Relaxed structures from a DFT study of Al(CH3CH(CH2)CH3)2F adsorbed on Al-terminated Al3Ta(110)

They can include metastable forms and reference structures, such as a clean host or a free molecule. Learned potentials proposed many of the starting structures, and made any amorphous part.

A slab (Al89C8FH18Ta24), relaxed in rev-vdW-DF2 with the first 64 atoms held:
140
Lattice="13.8361 0 0 -3.2695 13.4442 0 0 0 27.5" pbc="T T F"
Al 2.39 0.84 6
Al 9.308 0.84 6
Al 0.252 2.521 6
Al 7.17 2.521 6
Al 5.032 4.201 6
Al 11.95 4.201 6
Al 2.893 5.882 6
Al 9.811 5.882 6
Al 0.755 7.562 6
Al 7.673 7.562 6
Al -1.383 9.243 6
Al 5.535 9.243 6
Al 3.397 10.923 6
Al 10.315 10.923 6
Al 1.259 12.604 6
Al 8.177 12.604 6
Al 0 0 7.36
Ta 6.918 0 7.36
Al 4.78 1.681 7.36
Ta 11.698 1.681 7.36
Ta 2.642 3.361 7.36
Al 9.56 3.361 7.36
Al 0.503 5.042 7.36
Ta 7.421 5.042 7.36
Ta -1.635 6.722 7.36
Al 5.283 6.722 7.36
Ta 3.145 8.403 7.36
Al 10.063 8.403 7.36
Al 1.007 10.083 7.36
Ta 7.925 10.083 7.36
Ta -1.131 11.764 7.36
Al 5.787 11.764 7.36
Al 2.39 0.84 8.72
Al 9.308 0.84 8.72
Al 0.252 2.521 8.72
Al 7.17 2.521 8.72
Al 5.032 4.201 8.72
Al 11.95 4.201 8.72
Al 2.893 5.882 8.72
Al 9.811 5.882 8.72
Al 0.755 7.562 8.72
Al 7.673 7.562 8.72
Al -1.383 9.243 8.72
Al 5.535 9.243 8.72
Al 3.397 10.923 8.72
Al 10.315 10.923 8.72
Al 1.259 12.604 8.72
Al 8.177 12.604 8.72
Ta 0 0 10.079
Al 6.918 0 10.079
Ta 4.78 1.681 10.079
Al 11.698 1.681 10.079
Al 2.642 3.361 10.079
Ta 9.56 3.361 10.079
Ta 0.503 5.042 10.079
Al 7.421 5.042 10.079
Al -1.635 6.722 10.079
Ta 5.283 6.722 10.079
Al 3.145 8.403 10.079
Ta 10.063 8.403 10.079
Ta 1.007 10.083 10.079
Al 7.925 10.083 10.079
Al -1.131 11.764 10.079
Ta 5.787 11.764 10.079
Al 2.391 0.842 11.389
Al 9.31 0.842 11.416
Al 0.255 2.525 11.438
Al 7.173 2.519 11.406
Al 5.03 4.198 11.387
Al 11.949 4.2 11.398
Al 2.891 5.879 11.436
Al 9.81 5.883 11.41
Al 0.757 7.565 11.396
Al 7.67 7.564 11.416
Al -1.384 9.245 11.411
Al 5.531 9.238 11.417
Al 3.395 10.921 11.415
Al 10.313 10.927 11.416
Al 1.261 12.602 11.413
Al 8.182 12.608 11.418
Ta 11.707 1.7 12.807
Ta 2.657 3.349 12.811
Ta 7.419 5.041 12.789
Ta 12.194 6.729 12.783
Ta 3.128 8.392 12.8
Ta 7.921 10.086 12.792
Ta -1.132 11.767 12.795
Ta 3.658 13.438 12.784
Al 0.012 0.028 13.044
Al 4.803 1.662 12.964
Al 9.554 3.365 12.994
Al 0.499 5.038 12.962
Al 5.259 6.708 13.043
Al 10.056 8.408 13.002
Al 1.004 10.09 13.001
Al 5.79 11.763 13.011
Al 2.426 0.834 13.999
Al 7.19 2.503 14.038
Al 5.064 4.179 13.987
Al 11.909 4.227 14.021
Al 0.731 7.579 14.01
Al 9.322 0.844 14.055
Al 9.798 5.894 14.05
Al 7.665 7.567 14.053
Al -1.395 9.249 14.051
Al 5.528 9.238 14.057
Al 3.397 10.912 14.054
Al 10.309 10.93 14.053
Al 1.277 12.598 14.054
Al 8.181 12.613 14.056
Al 0.227 2.559 14.16
Al 2.859 5.867 14.169
Al 2.474 3.613 15.665
F 0.664 3.129 15.895
H 5.103 1.858 16.01
H 3.243 6.435 16.153
H 0.528 6.23 16.356
C 2.6 5.584 16.489
H 2.721 1.391 16.831
H 1.931 8.271 16.792
H 5.376 4.188 16.898
C 4.762 2.08 17.045
C 3.253 2.352 17.002
C 1.327 6.191 17.126
H 3.257 5.189 17.292
C 5.541 3.303 17.538
H 1.311 13.402 17.526
H 6.626 3.115 17.555
C 1.581 7.622 17.613
H 6.188 0.64 17.881
C 5.106 0.853 17.895
H 2.913 2.68 18.007
H 0.564 4.303 17.953
H 0.667 8.07 18.035
C 0.803 5.325 18.276
H 2.357 7.628 18.396
H 5.228 3.573 18.562
H -0.11 5.765 18.704
H 4.802 1.01 18.943
H 1.556 5.263 19.08

A slab (Al89C8FH18Ta24), relaxed in rev-vdW-DF2 with the first 64 atoms held:
140
Lattice="13.8361 0 0 -3.2695 13.4442 0 0 0 27.5" pbc="T T F"
Al 2.39 0.84 6
Al 9.308 0.84 6
Al 0.252 2.521 6
Al 7.17 2.521 6
Al 5.032 4.201 6
Al 11.95 4.201 6
Al 2.893 5.882 6
Al 9.811 5.882 6
Al 0.755 7.562 6
Al 7.673 7.562 6
Al -1.383 9.243 6
Al 5.535 9.243 6
Al 3.397 10.923 6
Al 10.315 10.923 6
Al 1.259 12.604 6
Al 8.177 12.604 6
Al 0 0 7.36
Ta 6.918 0 7.36
Al 4.78 1.681 7.36
Ta 11.698 1.681 7.36
Ta 2.642 3.361 7.36
Al 9.56 3.361 7.36
Al 0.503 5.042 7.36
Ta 7.421 5.042 7.36
Ta -1.635 6.722 7.36
Al 5.283 6.722 7.36
Ta 3.145 8.403 7.36
Al 10.063 8.403 7.36
Al 1.007 10.083 7.36
Ta 7.925 10.083 7.36
Ta -1.131 11.764 7.36
Al 5.787 11.764 7.36
Al 2.39 0.84 8.72
Al 9.308 0.84 8.72
Al 0.252 2.521 8.72
Al 7.17 2.521 8.72
Al 5.032 4.201 8.72
Al 11.95 4.201 8.72
Al 2.893 5.882 8.72
Al 9.811 5.882 8.72
Al 0.755 7.562 8.72
Al 7.673 7.562 8.72
Al -1.383 9.243 8.72
Al 5.535 9.243 8.72
Al 3.397 10.923 8.72
Al 10.315 10.923 8.72
Al 1.259 12.604 8.72
Al 8.177 12.604 8.72
Ta 0 0 10.079
Al 6.918 0 10.079
Ta 4.78 1.681 10.079
Al 11.698 1.681 10.079
Al 2.642 3.361 10.079
Ta 9.56 3.361 10.079
Ta 0.503 5.042 10.079
Al 7.421 5.042 10.079
Al -1.635 6.722 10.079
Ta 5.283 6.722 10.079
Al 3.145 8.403 10.079
Ta 10.063 8.403 10.079
Ta 1.007 10.083 10.079
Al 7.925 10.083 10.079
Al -1.131 11.764 10.079
Ta 5.787 11.764 10.079
Al 2.387 0.838 11.383
Al 9.306 0.833 11.395
Al 0.25 2.52 11.412
Al 7.163 2.515 11.401
Al 5.029 4.198 11.414
Al 11.95 4.203 11.415
Al 2.894 5.882 11.411
Al 9.814 5.884 11.416
Al 0.755 7.569 11.416
Al 7.674 7.561 11.411
Al -1.378 9.246 11.415
Al 5.534 9.241 11.4
Al 3.398 10.929 11.42
Al 10.314 10.925 11.411
Al 1.263 12.607 11.443
Al 8.175 12.601 11.412
Ta 11.691 1.679 12.789
Ta 2.632 3.368 12.782
Ta 7.426 5.037 12.792
Ta -1.629 6.729 12.795
Ta 3.16 8.403 12.791
Ta 7.934 10.078 12.787
Ta -1.136 11.781 12.777
Ta 3.637 13.433 12.852
Al 4.746 1.666 12.993
Al 9.562 3.362 13.016
Al 0.504 5.051 13.007
Al 5.286 6.703 12.994
Al 10.074 8.408 13.007
Al 1.036 10.125 13.024
Al 5.788 11.738 12.986
Al 10.546 13.439 12.99
Al 9.317 0.833 14.014
Al 2.327 0.863 13.989
Al 0.231 2.532 14.049
Al 7.153 2.538 14.016
Al 7.691 7.548 14.049
Al 5.578 9.188 14.02
Al 10.33 10.928 14.05
Al 8.183 12.593 14.048
Al 5.017 4.201 14.053
Al 11.947 4.206 14.056
Al 2.895 5.889 14.05
Al 9.821 5.882 14.054
Al 0.764 7.576 14.053
Al -1.371 9.259 14.052
Al 3.457 10.831 14.114
Al 1.161 12.628 14.193
Al 3.309 13.154 15.625
F 3.636 11.322 15.913
H 2.561 0.249 16.225
H 9.25 1.104 16.203
H 4.402 1.973 16.348
H 0.727 11.607 16.29
C 1.165 12.625 16.375
H 5.981 12.105 16.79
C 3.386 0.136 16.97
C 7.358 0.688 17.174
C 8.887 0.781 17.22
C 3.942 1.532 17.248
H 6.932 1.71 17.161
H 1.922 12.456 17.168
C 6.274 12.878 17.518
H 7.372 12.958 17.507
H 3.143 2.215 17.576
H 8.96 2.851 17.907
H 4.704 1.498 18.043
H -0.998 12.008 17.999
H 7.002 0.229 18.117
H 10.483 1.954 18.149
C 9.385 1.871 18.173
C -0.538 12.983 18.22
H 5.971 12.522 18.517
H 1.95 0.206 18.616
H 0.213 12.832 19.013
H 9.081 1.64 19.207

A slab (Al89C8FH18Ta24), relaxed in rev-vdW-DF2 with the first 64 atoms held:
140
Lattice="13.8361 0 0 -3.2695 13.4442 0 0 0 27.5" pbc="T T F"
Al 2.39 0.84 6
Al 9.308 0.84 6
Al 0.252 2.521 6
Al 7.17 2.521 6
Al 5.032 4.201 6
Al 11.95 4.201 6
Al 2.893 5.882 6
Al 9.811 5.882 6
Al 0.755 7.562 6
Al 7.673 7.562 6
Al -1.383 9.243 6
Al 5.535 9.243 6
Al 3.397 10.923 6
Al 10.315 10.923 6
Al 1.259 12.604 6
Al 8.177 12.604 6
Al 0 0 7.36
Ta 6.918 0 7.36
Al 4.78 1.681 7.36
Ta 11.698 1.681 7.36
Ta 2.642 3.361 7.36
Al 9.56 3.361 7.36
Al 0.503 5.042 7.36
Ta 7.421 5.042 7.36
Ta -1.635 6.722 7.36
Al 5.283 6.722 7.36
Ta 3.145 8.403 7.36
Al 10.063 8.403 7.36
Al 1.007 10.083 7.36
Ta 7.925 10.083 7.36
Ta -1.131 11.764 7.36
Al 5.787 11.764 7.36
Al 2.39 0.84 8.72
Al 9.308 0.84 8.72
Al 0.252 2.521 8.72
Al 7.17 2.521 8.72
Al 5.032 4.201 8.72
Al 11.95 4.201 8.72
Al 2.893 5.882 8.72
Al 9.811 5.882 8.72
Al 0.755 7.562 8.72
Al 7.673 7.562 8.72
Al -1.383 9.243 8.72
Al 5.535 9.243 8.72
Al 3.397 10.923 8.72
Al 10.315 10.923 8.72
Al 1.259 12.604 8.72
Al 8.177 12.604 8.72
Ta 0 0 10.079
Al 6.918 0 10.079
Ta 4.78 1.681 10.079
Al 11.698 1.681 10.079
Al 2.642 3.361 10.079
Ta 9.56 3.361 10.079
Ta 0.503 5.042 10.079
Al 7.421 5.042 10.079
Al -1.635 6.722 10.079
Ta 5.283 6.722 10.079
Al 3.145 8.403 10.079
Ta 10.063 8.403 10.079
Ta 1.007 10.083 10.079
Al 7.925 10.083 10.079
Al -1.131 11.764 10.079
Ta 5.787 11.764 10.079
Al 2.396 0.842 11.416
Al 9.306 0.838 11.384
Al 0.252 2.521 11.411
Al 7.172 2.526 11.443
Al 5.036 4.204 11.42
Al 11.947 4.198 11.414
Al 2.892 5.88 11.4
Al 9.807 5.874 11.401
Al 0.753 7.563 11.411
Al 7.667 7.559 11.395
Al -1.382 9.246 11.416
Al 5.533 9.241 11.412
Al 3.398 10.923 11.411
Al 10.317 10.924 11.415
Al 1.261 12.61 11.415
Al 8.176 12.602 11.412
Ta 6.936 0 12.778
Ta 11.706 1.673 12.782
Ta 2.638 3.375 12.79
Ta 12.196 6.726 12.792
Ta 3.138 8.41 12.786
Ta 7.925 10.076 12.789
Ta -1.127 11.771 12.795
Ta 7.412 5.028 12.853
Al 0.009 0.003 13.007
Al 4.813 1.719 13.024
Al 9.553 3.325 12.992
Al 0.484 5.04 12.994
Al 5.258 6.717 12.987
Al 10.063 8.405 13.016
Al 1.009 10.095 13.007
Al 5.787 11.743 12.99
Al 9.345 0.785 13.99
Al 2.83 5.911 14.02
Al 9.831 5.87 14.018
Al 0.737 7.576 14.049
Al 7.664 7.57 14.014
Al 5.522 9.247 14.046
Al 8.192 12.587 14.049
Al 2.4 0.853 14.052
Al 0.259 2.525 14.05
Al 4.927 4.237 14.114
Al 11.952 4.188 14.052
Al -1.386 9.252 14.054
Al 3.397 10.939 14.05
Al 10.32 10.922 14.055
Al 1.271 12.62 14.052
Al 7.218 2.434 14.192
Al 7.216 4.641 15.629
F 5.356 4.517 15.912
H 8.723 0.894 16.228
H 7.911 7.581 16.205
H 6.348 1.764 16.289
H 9.934 3.106 16.346
C 7.223 2.443 16.378
H 5.531 6.981 16.74
C 8.41 1.666 16.973
C 9.624 2.551 17.248
H 6.865 3.13 17.173
H 9.053 5.49 17.18
C 7.957 5.647 17.18
C 7.666 7.151 17.218
C 6.192 7.453 17.484
H 5.998 8.538 17.47
H 10.485 1.948 17.574
H 7.166 0.197 18.005
H 9.403 3.282 18.043
H 9.637 7.735 17.952
H 7.59 5.191 18.12
C 7.996 0.885 18.224
C 8.576 7.905 18.191
H 8.385 8.99 18.16
H 5.899 7.071 18.476
H 8.837 0.295 18.621
H 7.663 1.576 19.017
H 8.401 7.557 19.222

A slab (Al89C8FH18Ta24), relaxed in rev-vdW-DF2 with the first 64 atoms held:
140
Lattice="13.8361 0 0 -3.2695 13.4442 0 0 0 27.5" pbc="T T F"
Al 2.39 0.84 6
Al 9.308 0.84 6
Al 0.252 2.521 6
Al 7.17 2.521 6
Al 5.032 4.201 6
Al 11.95 4.201 6
Al 2.893 5.882 6
Al 9.811 5.882 6
Al 0.755 7.562 6
Al 7.673 7.562 6
Al -1.383 9.243 6
Al 5.535 9.243 6
Al 3.397 10.923 6
Al 10.315 10.923 6
Al 1.259 12.604 6
Al 8.177 12.604 6
Al 0 0 7.36
Ta 6.918 0 7.36
Al 4.78 1.681 7.36
Ta 11.698 1.681 7.36
Ta 2.642 3.361 7.36
Al 9.56 3.361 7.36
Al 0.503 5.042 7.36
Ta 7.421 5.042 7.36
Ta -1.635 6.722 7.36
Al 5.283 6.722 7.36
Ta 3.145 8.403 7.36
Al 10.063 8.403 7.36
Al 1.007 10.083 7.36
Ta 7.925 10.083 7.36
Ta -1.131 11.764 7.36
Al 5.787 11.764 7.36
Al 2.39 0.84 8.72
Al 9.308 0.84 8.72
Al 0.252 2.521 8.72
Al 7.17 2.521 8.72
Al 5.032 4.201 8.72
Al 11.95 4.201 8.72
Al 2.893 5.882 8.72
Al 9.811 5.882 8.72
Al 0.755 7.562 8.72
Al 7.673 7.562 8.72
Al -1.383 9.243 8.72
Al 5.535 9.243 8.72
Al 3.397 10.923 8.72
Al 10.315 10.923 8.72
Al 1.259 12.604 8.72
Al 8.177 12.604 8.72
Ta 0 0 10.079
Al 6.918 0 10.079
Ta 4.78 1.681 10.079
Al 11.698 1.681 10.079
Al 2.642 3.361 10.079
Ta 9.56 3.361 10.079
Ta 0.503 5.042 10.079
Al 7.421 5.042 10.079
Al -1.635 6.722 10.079
Ta 5.283 6.722 10.079
Al 3.145 8.403 10.079
Ta 10.063 8.403 10.079
Ta 1.007 10.083 10.079
Al 7.925 10.083 10.079
Al -1.131 11.764 10.079
Ta 5.787 11.764 10.079
Al 2.384 0.838 11.417
Al 9.309 0.843 11.386
Al 0.25 2.515 11.414
Al 7.17 2.522 11.411
Al 5.03 4.201 11.416
Al 11.949 4.201 11.412
Al 2.892 5.879 11.416
Al 9.814 5.883 11.411
Al 0.757 7.562 11.411
Al 7.679 7.565 11.395
Al -1.381 9.244 11.399
Al 5.539 9.25 11.4
Al 3.4 10.926 11.416
Al 10.31 10.92 11.421
Al 1.259 12.603 11.411
Al 8.173 12.598 11.436
Ta 6.91 0.006 12.786
Ta 11.681 1.679 12.782
Ta 2.638 3.355 12.794
Ta 7.423 5.048 12.789
Ta -1.627 6.714 12.786
Ta 3.151 8.4 12.793
Ta 7.931 10.093 12.845
Ta -1.129 11.748 12.793
Al 4.771 1.678 13.008
Al 9.561 3.382 12.987
Al 0.503 5.031 13.005
Al 5.284 6.72 13.016
Al 10.087 8.405 12.983
Al 1.026 10.084 12.995
Al 5.794 11.798 12.992
Al 10.537 13.408 13.041
Al 9.27 0.893 13.989
Al 0.243 2.507 14.047
Al 7.155 2.54 14.049
Al 9.826 5.876 14.047
Al 0.773 7.548 14.05
Al 7.684 7.555 14.015
Al -1.321 9.213 14.019
Al 5.519 9.256 14.015
Al 2.38 0.829 14.053
Al 5.028 4.203 14.056
Al 11.951 4.185 14.051
Al 2.896 5.873 14.054
Al 3.396 10.937 14.056
Al 10.405 10.882 14.115
Al 1.249 12.599 14.051
Al 8.143 12.673 14.176
Al 8.118 10.497 15.657
F 9.978 10.553 15.905
H 10.847 0.094 16.119
H 7.399 7.522 16.181
C 7.81 12.501 16.436
H 10.531 13.113 16.363
H 9.759 8.113 16.809
H 6.815 12.159 16.795
H 12.919 1.1 16.95
H 6.243 9.627 17.117
C 13.257 0.086 17.225
C 7.609 7.947 17.205
C 7.338 9.452 17.161
H 9.259 6.548 17.503
C 9.07 7.633 17.522
C 8.794 12.659 17.622
H 5.608 7.374 17.86
H 9.187 11.671 17.921
H 0.134 0.181 18.058
H 6.841 6.108 18.108
C 6.657 7.194 18.138
H 7.668 9.901 18.118
H 9.327 8.002 18.53
H 10.935 0.805 18.593
C 8.069 13.252 18.834
H 7.228 12.616 19.149
H 6.795 7.536 19.177
H 8.753 13.362 19.691
